Relaxed point defects in MgZn2Te3 (Cc)

Each is one defect in a periodic cell, named by the atoms that it adds and removes. Nearby atoms may have rearranged, and its site needn't be the most stable one. Unless it was free, the lattice is the bulk crystal's, which may come from another functional.

One Zn vacancy (Mg10Te30Zn19), relaxed in r2SCAN+rVV10:
59
Lattice="-10.0938 0 7.1396 -8.8901 -6.5934 -7.1543 -10.0938 -13.1869 7.1396" pbc="T T T"
Zn -13.919 -9.851 -3.577
Mg -10.171 -7.638 -3.556
Te -11.43 -9.993 -2.666
Te -15.101 -7.673 -2.654
Mg -11.376 -5.443 -0.107
Zn -7.552 -3.348 -0.082
Mg -19.028 -18.563 0.043
Mg -15.193 -12.083 0.001
Zn -18.982 -9.931 -0.006
Zn -11.386 -9.936 -0.019
Zn -15.176 -7.669 -0.007
Zn -7.586 -7.68 -0.004
Te -16.495 -14.397 0.819
Te -12.665 -7.768 0.788
Te -1.279 -1.179 0.824
Te -20.149 -12.113 0.92
Te -12.561 -12.113 0.912
Te -16.49 -9.786 0.909
Te -16.377 -5.508 0.945
Te -8.772 -5.503 0.919
Te -5.092 -3.196 0.928
Te -20.33 -16.353 1.059
Zn -23.931 -18.692 3.572
Mg -16.491 -14.414 3.603
Mg -23.954 -14.341 3.57
Zn -20.239 -12.156 3.576
Zn -12.634 -12.108 3.563
Zn -8.838 -9.852 3.568
Zn -16.441 -9.846 3.568
Mg -12.634 -7.719 3.557
Zn -8.821 -5.507 3.561
Zn -16.444 -5.418 3.619
Zn -12.627 -3.252 3.556
Te -21.451 -18.432 4.295
Te -21.333 -14.376 4.445
Te -17.721 -12.012 4.37
Te -10.14 -11.991 4.412
Te -13.915 -5.4 4.389
Te -6.317 -5.419 4.388
Te -17.904 -16.618 4.467
Te -13.832 -14.28 4.489
Te -13.948 -9.995 4.468
Te -17.617 -7.666 4.487
Te -10.016 -7.678 4.5
Te -10.137 -3.401 4.493
Zn -25.274 -16.536 7.125
Zn -21.461 -14.283 7.052
Zn -13.877 -14.273 7.145
Mg -17.691 -12.077 7.136
Zn -13.804 -9.938 7.135
Zn -10.13 -7.764 7.157
Mg -13.888 -5.481 7.157
Te -22.782 -16.376 8.043
Te -18.972 -14.399 7.956
Te -15.18 -7.807 7.951
Te -15.067 -12.096 8.057
Te -18.997 -9.794 8.054
Mg -18.934 -14.302 10.713
Te -16.443 -10.009 11.624
